Relaxed point defects in TiSi2 (Cmcm)

Each is one defect in a periodic cell, named by the atoms that it adds and removes. Nearby atoms may have rearranged, and its site needn't be the most stable one. Unless it was free, the lattice is the bulk crystal's, which may come from another functional.

P in place of one Ti atom (PSi36Ti17), relaxed in r2SCAN:
54
Lattice="5.2892 -6.7547 3.5666 5.2892 6.7547 3.5666 0 0 10.6998" pbc="T T T"
Si 1.696 0.768 2.644
Ti 3.527 -1.406 2.661
Si 3.525 3.341 2.698
P 5.289 -4.674 4.458
Si 3.433 -3.3 4.462
Si 1.768 -0.781 4.452
Si 5.289 -0.814 4.458
Ti 3.527 1.359 4.456
Si 5.289 3.36 4.458
Si 1.776 0.768 6.243
Si 5.292 0.772 6.238
Si 7.053 3.341 6.219
Si 3.539 3.351 6.241
Si 5.29 -3.322 6.339
Ti 3.519 -1.397 6.255
Ti 7.052 -1.406 6.255
Si 8.882 0.768 6.273
Ti 5.294 5.329 6.256
Si 3.505 -3.403 8.04
Si 7.069 -3.405 8.043
Si 1.768 -0.789 8.033
Si 5.294 -0.804 8.028
Si 8.833 -0.792 8.028
Ti 3.533 1.363 8.028
Ti 7.051 1.367 8.027
Si 5.306 3.365 8.018
Ti 5.287 -5.378 8.054
Si 5.289 -3.385 9.808
Ti 3.528 -1.42 9.808
Ti 7.05 -1.42 9.808
Si 1.701 0.768 9.835
Si 5.289 0.769 9.808
Si 8.878 0.768 9.782
Si 3.539 3.342 9.785
Si 7.039 3.342 9.831
Ti 5.289 5.348 9.808
Ti 5.291 -5.378 11.562
Si 3.509 -3.405 11.573
Si 7.074 -3.403 11.577
Si 1.745 -0.792 11.588
Si 5.285 -0.804 11.588
Si 8.81 -0.789 11.583
Ti 3.528 1.367 11.59
Ti 7.045 1.363 11.588
Si 5.273 3.365 11.598
Si 5.288 -3.322 13.277
Ti 7.06 -1.397 13.362
Si 5.286 0.772 13.378
Si 8.802 0.768 13.373
Si 7.039 3.351 13.375
Ti 5.285 5.329 13.36
Si 7.145 -3.3 15.154
Si 8.811 -0.781 15.164
Ti 7.051 1.359 15.161

P in place of one Si atom (PSi35Ti18), relaxed in r2SCAN:
54
Lattice="5.2892 -6.7547 3.5666 5.2892 6.7547 3.5666 0 0 10.6998" pbc="T T T"
Ti 3.557 -1.399 2.71
Si 1.764 0.781 2.68
Si 3.52 3.377 2.673
Ti 5.289 -5.389 4.458
Si 3.53 -3.401 4.458
Si 1.755 -0.798 4.458
P 5.289 -0.665 4.458
Ti 3.534 1.394 4.457
Si 5.289 3.383 4.458
Si 5.287 -3.405 6.236
Ti 3.554 -1.399 6.205
Ti 7.021 -1.399 6.207
Si 1.763 0.783 6.237
Si 8.814 0.781 6.237
Si 3.52 3.377 6.241
Si 7.058 3.377 6.243
Ti 5.287 5.352 6.241
Si 5.288 0.86 6.263
Ti 5.289 -5.365 8.025
Si 3.528 -3.373 8.021
Si 7.044 -3.369 8.021
Si 1.772 -0.794 8.017
Si 5.287 -0.784 8.012
Si 8.806 -0.796 8.017
Ti 3.52 1.395 8.025
Ti 7.057 1.393 8.024
Si 5.288 3.377 8.026
Si 5.289 -3.383 9.808
Ti 3.53 -1.397 9.81
Ti 7.048 -1.397 9.806
Si 1.762 0.774 9.808
Si 5.289 0.786 9.808
Si 8.816 0.774 9.809
Si 3.524 3.372 9.81
Si 7.055 3.372 9.806
Ti 5.289 5.353 9.808
Ti 5.289 -5.365 11.591
Si 3.534 -3.369 11.595
Si 7.05 -3.373 11.595
Si 1.772 -0.796 11.6
Si 5.291 -0.784 11.604
Si 8.806 -0.794 11.599
Ti 3.521 1.393 11.592
Ti 7.059 1.395 11.591
Si 5.29 3.377 11.591
Si 5.291 -3.405 13.38
Ti 7.024 -1.399 13.412
Si 8.815 0.783 13.379
Si 5.29 0.86 13.353
Si 7.058 3.377 13.375
Ti 5.292 5.352 13.375
Si 7.048 -3.401 15.158
Si 8.823 -0.798 15.158
Ti 7.045 1.394 15.159

Sb in place of one Ti atom (SbSi36Ti17), relaxed in r2SCAN:
54
Lattice="5.2892 -6.7547 3.5666 5.2892 6.7547 3.5666 0 0 10.6998" pbc="T T T"
Ti 3.536 -1.389 2.664
Si 1.803 0.696 2.697
Si 3.528 3.357 2.699
Sb 5.289 -5.083 4.458
Si 3.395 -3.226 4.473
Si 1.769 -0.819 4.48
Si 5.289 -0.761 4.458
Ti 3.532 1.381 4.471
Si 5.289 3.368 4.458
Si 8.775 0.696 6.22
Si 1.767 0.779 6.246
Si 5.298 0.807 6.244
Si 3.534 3.364 6.243
Si 7.051 3.357 6.217
Ti 3.529 -1.366 6.262
Ti 7.042 -1.389 6.252
Ti 5.289 5.326 6.262
Si 5.284 -3.244 6.374
Ti 5.284 -5.369 8.021
Si 3.503 -3.393 8.04
Si 7.067 -3.397 8.044
Si 8.799 -0.871 8.03
Si 1.771 -0.829 8.009
Si 5.299 -0.771 8.032
Ti 3.542 1.385 8.016
Ti 7.056 1.404 8.03
Si 5.302 3.387 8.012
Si 5.289 -3.387 9.808
Ti 3.544 -1.42 9.8
Ti 7.034 -1.42 9.816
Si 1.809 0.691 9.783
Si 8.769 0.691 9.834
Si 5.289 0.803 9.808
Si 3.544 3.366 9.779
Si 7.034 3.366 9.837
Ti 5.289 5.359 9.808
Ti 5.294 -5.369 11.595
Si 3.511 -3.397 11.573
Si 7.075 -3.393 11.576
Si 1.779 -0.871 11.586
Si 5.279 -0.771 11.584
Si 8.808 -0.829 11.608
Ti 3.523 1.404 11.587
Ti 7.037 1.385 11.601
Si 5.277 3.387 11.605
Si 5.294 -3.244 13.243
Ti 7.05 -1.366 13.354
Si 5.28 0.807 13.372
Si 8.812 0.779 13.37
Si 7.044 3.364 13.373
Ti 5.289 5.326 13.355
Si 7.183 -3.226 15.144
Si 8.81 -0.819 15.136
Ti 7.046 1.381 15.145

Sb in place of one Si atom (SbSi35Ti18), relaxed in r2SCAN:
54
Lattice="5.2892 -6.7547 3.5666 5.2892 6.7547 3.5666 0 0 10.6998" pbc="T T T"
Si 3.433 3.372 2.578
Ti 3.524 -1.397 2.676
Si 1.758 0.795 2.682
Ti 5.289 -5.355 4.458
Si 3.556 -3.373 4.501
Si 1.765 -0.79 4.467
Si 5.289 -0.814 4.458
Ti 3.491 1.359 4.462
Sb 5.289 3.386 4.458
Si 5.317 -3.384 6.245
Ti 3.532 -1.4 6.246
Ti 7.054 -1.397 6.24
Si 5.292 0.74 6.249
Si 1.757 0.788 6.247
Si 8.82 0.795 6.235
Si 3.434 3.374 6.343
Si 7.146 3.372 6.339
Ti 5.288 5.396 6.285
Ti 5.295 -5.354 8.028
Si 3.564 -3.374 7.991
Si 7.06 -3.373 8.033
Si 1.768 -0.784 8.02
Si 5.293 -0.807 8.035
Si 8.807 -0.74 8.029
Ti 3.525 1.393 8.027
Ti 7.056 1.395 8.031
Si 5.29 3.38 8.028
Si 5.289 -3.384 9.808
Ti 3.526 -1.393 9.803
Ti 7.052 -1.393 9.813
Si 1.761 0.807 9.795
Si 5.289 0.788 9.808
Si 8.818 0.807 9.821
Si 3.529 3.378 9.804
Si 7.05 3.378 9.812
Ti 5.289 5.361 9.808
Ti 5.283 -5.354 11.588
Si 3.518 -3.373 11.584
Si 7.015 -3.374 11.626
Si 5.285 -0.807 11.581
Si 8.81 -0.784 11.596
Si 1.772 -0.74 11.587
Ti 3.523 1.395 11.585
Ti 7.053 1.393 11.589
Si 5.288 3.38 11.588
Si 7.144 3.374 13.273
Ti 5.29 5.396 13.331
Si 5.261 -3.384 13.372
Ti 7.046 -1.4 13.371
Si 5.286 0.74 13.368
Si 8.821 0.788 13.369
Si 7.022 -3.373 15.115
Si 8.813 -0.79 15.15
Ti 7.087 1.359 15.154

W in place of one Ti atom (Si36Ti17W), relaxed in r2SCAN:
54
Lattice="5.2892 -6.7547 3.5666 5.2892 6.7547 3.5666 0 0 10.6998" pbc="T T T"
Ti 3.521 -1.394 2.678
Si 1.759 0.771 2.666
Si 3.526 3.37 2.676
W 5.289 -5.288 4.458
Si 3.513 -3.343 4.46
Si 1.756 -0.787 4.462
Si 5.289 -0.782 4.458
Ti 3.52 1.394 4.453
Si 5.289 3.371 4.458
Ti 3.529 -1.398 6.239
Ti 7.057 -1.394 6.239
Si 1.755 0.794 6.241
Si 5.289 0.794 6.242
Si 3.528 3.367 6.242
Si 7.052 3.37 6.241
Ti 5.289 5.356 6.234
Si 5.29 -3.355 6.253
Si 8.819 0.771 6.25
Ti 5.292 -5.36 8.008
Si 3.526 -3.373 8.022
Si 7.056 -3.377 8.023
Si 1.758 -0.789 8.022
Si 5.289 -0.78 8.026
Si 8.816 -0.836 8.026
Ti 3.518 1.393 8.028
Ti 7.063 1.397 8.024
Si 5.29 3.374 8.03
Si 5.289 -3.388 9.808
Ti 3.522 -1.393 9.808
Ti 7.056 -1.393 9.808
Si 1.761 0.771 9.816
Si 5.289 0.796 9.808
Si 8.817 0.771 9.8
Si 3.525 3.372 9.805
Si 7.054 3.372 9.811
Ti 5.289 5.355 9.808
Ti 5.287 -5.36 11.609
Si 3.522 -3.377 11.593
Si 7.052 -3.373 11.594
Si 1.762 -0.836 11.59
Si 5.29 -0.78 11.59
Si 8.821 -0.789 11.595
Ti 3.515 1.397 11.592
Ti 7.06 1.393 11.588
Si 5.289 3.374 11.587
Si 5.288 -3.355 13.363
Ti 7.049 -1.398 13.378
Si 5.29 0.794 13.374
Si 8.823 0.794 13.375
Si 7.05 3.367 13.374
Ti 5.29 5.356 13.382
Si 7.065 -3.343 15.157
Si 8.822 -0.787 15.155
Ti 7.058 1.394 15.163

W in place of one Si atom (Si35Ti18W), relaxed in r2SCAN:
54
Lattice="5.2892 -6.7547 3.5666 5.2892 6.7547 3.5666 0 0 10.6998" pbc="T T T"
Ti 3.448 -1.361 2.564
Si 1.758 0.802 2.666
Si 3.527 3.364 2.686
Ti 5.289 -5.321 4.458
Si 3.519 -3.326 4.456
W 5.289 -1.306 4.458
Si 1.775 -0.747 4.461
Ti 3.514 1.374 4.46
Si 5.289 3.347 4.458
Si 5.292 0.613 6.156
Si 3.541 3.369 6.237
Si 7.051 3.364 6.23
Ti 5.31 5.363 6.243
Si 5.286 -3.326 6.258
Si 1.756 0.806 6.255
Si 8.82 0.802 6.25
Ti 3.449 -1.358 6.351
Ti 7.13 -1.361 6.353
Ti 5.298 -5.339 8.026
Si 3.513 -3.366 8.038
Si 7.06 -3.369 8.036
Ti 3.532 1.39 8.017
Ti 7.052 1.4 8.019
Si 5.297 3.379 8.014
Si 1.712 -0.764 8.056
Si 5.288 -0.757 8.072
Si 8.86 -0.759 8.06
Si 5.289 -3.354 9.808
Ti 3.509 -1.38 9.808
Ti 7.07 -1.38 9.808
Si 1.757 0.831 9.803
Si 5.289 0.844 9.808
Si 8.821 0.831 9.813
Si 3.531 3.376 9.802
Si 7.047 3.376 9.814
Ti 5.289 5.362 9.808
Si 5.29 -0.757 11.544
Ti 5.281 -5.339 11.591
Si 3.518 -3.369 11.58
Si 7.066 -3.366 11.579
Si 1.719 -0.759 11.556
Si 8.866 -0.764 11.561
Ti 3.527 1.4 11.597
Ti 7.047 1.39 11.599
Si 5.281 3.379 11.602
Ti 7.129 -1.358 13.266
Si 5.292 -3.326 13.359
Si 8.822 0.806 13.362
Si 7.038 3.369 13.379
Ti 5.268 5.363 13.373
Si 5.287 0.613 13.46
Si 7.059 -3.326 15.161
Si 8.804 -0.747 15.155
Ti 7.065 1.374 15.156

Cr in place of one Ti atom (CrSi36Ti17, net moment 2.4 μB), relaxed in r2SCAN:
54
Lattice="5.2892 -6.7547 3.5666 5.2892 6.7547 3.5666 0 0 10.6998" pbc="T T T"
Ti 3.524 -1.407 2.676
Si 1.729 0.822 2.655
Si 3.529 3.369 2.676
Si 1.761 -0.776 4.448
Cr 5.289 -5.275 4.458
Si 3.527 -3.396 4.457
Si 5.289 -0.799 4.458
Ti 3.525 1.385 4.452
Si 5.289 3.374 4.458
Si 5.291 -3.407 6.24
Ti 3.528 -1.413 6.237
Ti 7.054 -1.407 6.24
Si 1.767 0.783 6.24
Si 5.286 0.778 6.241
Si 3.527 3.371 6.24
Si 7.05 3.369 6.241
Ti 5.288 5.36 6.238
Si 8.849 0.822 6.262
Si 3.526 -3.375 8.028
Si 7.056 -3.378 8.027
Si 1.759 -0.77 8.033
Si 5.287 -0.801 8.023
Si 8.831 -0.765 8.023
Ti 3.522 1.386 8.03
Ti 7.033 1.384 8.024
Si 5.29 3.377 8.025
Ti 5.291 -5.361 8.051
Si 5.289 -3.374 9.808
Ti 3.519 -1.389 9.812
Ti 7.06 -1.389 9.805
Si 1.727 0.825 9.83
Si 5.289 0.776 9.808
Si 8.851 0.825 9.787
Si 3.529 3.367 9.809
Si 7.049 3.367 9.807
Ti 5.289 5.36 9.808
Ti 5.287 -5.361 11.565
Si 3.523 -3.378 11.589
Si 7.053 -3.375 11.589
Si 1.747 -0.765 11.593
Si 5.292 -0.801 11.593
Si 8.819 -0.77 11.583
Ti 3.545 1.384 11.592
Ti 7.057 1.386 11.586
Si 5.289 3.377 11.591
Si 5.288 -3.407 13.377
Ti 7.05 -1.413 13.38
Si 5.293 0.778 13.375
Si 8.811 0.783 13.377
Si 7.051 3.371 13.377
Ti 5.29 5.36 13.378
Si 7.051 -3.396 15.159
Si 8.817 -0.776 15.168
Ti 7.054 1.385 15.164

Cr in place of one Si atom (CrSi35Ti18, net moment 3.8 μB), relaxed in r2SCAN:
54
Lattice="5.2892 -6.7547 3.5666 5.2892 6.7547 3.5666 0 0 10.6998" pbc="T T T"
Si 1.75 0.733 2.635
Ti 3.546 -1.379 2.681
Si 3.53 3.364 2.674
Si 3.521 -3.371 4.449
Ti 5.289 -5.372 4.458
Si 1.777 -0.772 4.477
Si 5.289 -0.72 4.458
Ti 3.456 1.362 4.451
Cr 5.289 3.439 4.458
Si 5.283 -3.383 6.236
Ti 3.537 -1.38 6.238
Ti 7.032 -1.379 6.235
Si 5.283 0.922 6.216
Si 3.525 3.362 6.239
Si 7.048 3.364 6.242
Si 8.829 0.733 6.282
Si 1.749 0.811 6.252
Ti 5.288 5.392 6.331
Ti 5.285 -5.371 8.015
Si 3.521 -3.365 8.025
Si 7.05 -3.362 8.017
Si 8.873 -0.942 8.025
Si 1.782 -0.788 8.007
Si 5.292 -0.738 8
Ti 3.511 1.385 8.046
Ti 7.06 1.384 8.039
Si 5.286 3.37 8.032
Si 5.289 -3.383 9.808
Ti 3.549 -1.386 9.804
Ti 7.03 -1.386 9.812
Si 1.758 0.729 9.839
Si 8.82 0.729 9.777
Si 5.289 0.793 9.808
Si 3.52 3.366 9.812
Si 7.058 3.366 9.805
Ti 5.289 5.357 9.808
Ti 5.293 -5.371 11.601
Si 3.528 -3.362 11.6
Si 7.057 -3.365 11.591
Si 1.706 -0.942 11.592
Si 8.796 -0.788 11.61
Si 5.286 -0.738 11.617
Ti 3.518 1.384 11.577
Ti 7.068 1.385 11.57
Si 5.292 3.37 11.584
Ti 5.291 5.392 13.285
Si 5.296 -3.383 13.381
Ti 7.042 -1.38 13.378
Si 8.829 0.811 13.364
Si 5.296 0.922 13.4
Si 7.053 3.362 13.377
Si 8.801 -0.772 15.139
Si 7.057 -3.371 15.167
Ti 7.123 1.362 15.165

Ir in place of one Ti atom (IrSi36Ti17), relaxed in r2SCAN:
54
Lattice="5.2892 -6.7547 3.5666 5.2892 6.7547 3.5666 0 0 10.6998" pbc="T T T"
Si 1.666 0.781 2.618
Ti 3.514 -1.393 2.659
Si 3.517 3.337 2.68
Ti 3.511 1.36 4.444
Ir 5.289 -4.822 4.458
Si 3.46 -3.273 4.462
Si 1.753 -0.772 4.453
Si 5.289 -0.818 4.458
Si 5.289 3.337 4.458
Si 1.761 0.778 6.243
Si 5.29 0.777 6.242
Si 3.527 3.338 6.24
Si 7.061 3.337 6.237
Si 5.292 -3.298 6.311
Ti 3.522 -1.39 6.254
Ti 7.064 -1.393 6.258
Si 8.912 0.781 6.299
Ti 5.291 5.299 6.271
Si 3.525 -3.385 8.024
Si 7.056 -3.4 8.031
Si 8.851 -0.855 8.028
Si 1.749 -0.777 8.033
Si 5.291 -0.788 8.033
Ti 3.504 1.366 8.044
Ti 7.048 1.367 8.027
Si 5.292 3.353 8.02
Ti 5.292 -5.374 8.068
Si 5.289 -3.379 9.808
Ti 3.517 -1.408 9.81
Ti 7.061 -1.408 9.807
Si 5.289 0.79 9.808
Si 8.91 0.784 9.755
Si 3.529 3.35 9.807
Si 7.049 3.35 9.809
Ti 5.289 5.339 9.808
Si 1.669 0.784 9.861
Ti 5.287 -5.374 11.549
Si 3.522 -3.4 11.586
Si 7.054 -3.385 11.592
Si 1.728 -0.855 11.589
Si 5.287 -0.788 11.583
Si 8.829 -0.777 11.583
Ti 3.53 1.367 11.59
Ti 7.074 1.366 11.572
Si 5.287 3.353 11.597
Si 5.286 -3.298 13.305
Ti 5.287 5.299 13.345
Ti 7.057 -1.39 13.362
Si 5.289 0.777 13.375
Si 8.817 0.778 13.373
Si 7.052 3.338 13.377
Si 7.118 -3.273 15.155
Si 8.826 -0.772 15.164
Ti 7.067 1.36 15.172

Ir in place of one Si atom (IrSi35Ti18), relaxed in r2SCAN:
54
Lattice="5.2892 -6.7547 3.5666 5.2892 6.7547 3.5666 0 0 10.6998" pbc="T T T"
Si 1.759 0.7 2.626
Ti 3.542 -1.386 2.684
Si 3.57 3.368 2.704
Si 3.517 -3.373 4.44
Ti 3.502 1.383 4.447
Ti 5.289 -5.385 4.458
Si 1.796 -0.768 4.497
Si 5.289 -0.718 4.458
Ir 5.289 3.682 4.458
Si 5.281 -3.396 6.237
Ti 3.547 -1.38 6.236
Ti 7.037 -1.386 6.233
Si 1.77 0.843 6.241
Si 5.282 0.887 6.238
Si 3.567 3.372 6.209
Si 7.008 3.368 6.212
Si 8.819 0.7 6.291
Ti 5.288 5.415 6.426
Ti 5.283 -5.367 8.02
Si 3.515 -3.365 8.031
Si 7.053 -3.373 8.014
Si 8.918 -1.041 8.023
Si 1.805 -0.766 7.986
Si 5.301 -0.754 8.007
Ti 3.521 1.388 8.047
Ti 7.05 1.39 8.035
Si 5.285 3.376 8.055
Si 5.289 -3.387 9.808
Ti 3.541 -1.39 9.803
Ti 7.037 -1.39 9.813
Si 8.819 0.694 9.757
Si 5.289 0.787 9.808
Si 3.516 3.368 9.812
Si 7.063 3.368 9.804
Ti 5.289 5.373 9.808
Si 1.759 0.694 9.859
Ti 5.295 -5.367 11.596
Si 3.525 -3.373 11.602
Si 7.063 -3.365 11.585
Si 1.66 -1.041 11.593
Si 5.278 -0.754 11.61
Si 8.774 -0.766 11.631
Ti 3.529 1.39 11.581
Ti 7.057 1.388 11.569
Si 5.294 3.376 11.561
Ti 5.29 5.415 13.19
Si 5.297 -3.396 13.379
Ti 7.032 -1.38 13.38
Si 8.808 0.843 13.376
Si 5.297 0.887 13.379
Si 7.011 3.372 13.407
Si 8.783 -0.768 15.12
Si 7.061 -3.373 15.176
Ti 7.076 1.383 15.169

Bi in place of one Ti atom (BiSi36Ti17), relaxed in r2SCAN:
54
Lattice="5.2892 -6.7547 3.5666 5.2892 6.7547 3.5666 0 0 10.6998" pbc="T T T"
Ti 3.544 -1.388 2.667
Si 1.855 0.679 2.727
Si 3.526 3.364 2.702
Bi 5.289 -5.199 4.458
Si 3.387 -3.203 4.479
Si 1.771 -0.837 4.49
Si 5.289 -0.748 4.458
Ti 3.54 1.391 4.483
Si 5.289 3.377 4.458
Ti 7.034 -1.388 6.25
Si 8.723 0.679 6.19
Si 1.764 0.778 6.246
Si 5.304 0.815 6.245
Si 3.533 3.372 6.243
Si 7.052 3.364 6.214
Ti 3.532 -1.358 6.267
Ti 5.289 5.336 6.255
Si 5.28 -3.23 6.379
Ti 5.284 -5.368 8.012
Si 3.503 -3.392 8.04
Si 7.065 -3.397 8.044
Si 8.77 -0.901 8.032
Si 1.771 -0.844 8.001
Si 5.301 -0.763 8.033
Ti 3.551 1.395 8.006
Ti 7.058 1.417 8.031
Si 5.305 3.399 8.009
Si 5.289 -3.392 9.808
Ti 3.553 -1.42 9.795
Ti 7.025 -1.42 9.822
Si 1.862 0.672 9.755
Si 5.289 0.812 9.808
Si 3.547 3.375 9.775
Si 7.032 3.375 9.842
Ti 5.289 5.365 9.808
Si 8.716 0.672 9.861
Ti 5.295 -5.368 11.605
Si 3.514 -3.397 11.572
Si 7.075 -3.392 11.577
Si 1.808 -0.901 11.585
Si 5.277 -0.763 11.583
Si 8.807 -0.844 11.615
Ti 3.52 1.417 11.586
Ti 7.027 1.395 11.61
Si 5.273 3.399 11.608
Si 5.299 -3.23 13.238
Ti 7.046 -1.358 13.35
Si 5.274 0.815 13.371
Si 8.814 0.778 13.37
Si 7.046 3.372 13.373
Ti 5.29 5.336 13.361
Si 7.191 -3.203 15.137
Si 8.808 -0.837 15.127
Ti 7.039 1.391 15.133

Bi in place of one Si atom (BiSi35Ti18), relaxed in r2SCAN:
54
Lattice="5.2892 -6.7547 3.5666 5.2892 6.7547 3.5666 0 0 10.6998" pbc="T T T"
Si 3.404 3.372 2.546
Ti 3.523 -1.398 2.676
Si 1.758 0.799 2.684
Ti 5.289 -5.352 4.458
Si 3.565 -3.373 4.516
Si 1.766 -0.787 4.471
Si 5.289 -0.825 4.458
Ti 3.476 1.336 4.464
Bi 5.289 3.387 4.458
Si 5.328 -3.386 6.247
Ti 3.534 -1.404 6.248
Ti 7.055 -1.398 6.241
Si 5.294 0.723 6.25
Si 1.755 0.791 6.25
Si 8.821 0.799 6.233
Ti 5.287 5.419 6.306
Si 3.406 3.376 6.375
Si 7.174 3.372 6.37
Ti 5.298 -5.351 8.029
Si 3.575 -3.374 7.98
Si 7.067 -3.375 8.036
Si 1.771 -0.779 8.018
Si 5.295 -0.816 8.037
Si 8.807 -0.725 8.031
Ti 3.526 1.39 8.029
Ti 7.056 1.393 8.034
Si 5.291 3.38 8.027
Si 5.289 -3.385 9.808
Ti 3.526 -1.392 9.801
Ti 7.053 -1.392 9.815
Si 1.761 0.816 9.791
Si 5.289 0.782 9.808
Si 8.817 0.816 9.825
Si 3.531 3.379 9.802
Si 7.047 3.379 9.814
Ti 5.289 5.362 9.808
Ti 5.28 -5.351 11.587
Si 3.511 -3.375 11.58
Si 7.003 -3.374 11.637
Si 5.284 -0.816 11.579
Si 8.807 -0.779 11.599
Si 1.771 -0.725 11.586
Ti 3.522 1.393 11.582
Ti 7.052 1.39 11.588
Si 5.287 3.38 11.59
Si 7.172 3.376 13.241
Ti 5.291 5.419 13.31
Si 5.251 -3.386 13.37
Ti 7.044 -1.404 13.369
Si 5.285 0.723 13.367
Si 8.823 0.791 13.367
Si 7.013 -3.373 15.101
Si 8.812 -0.787 15.146
Ti 7.102 1.336 15.152
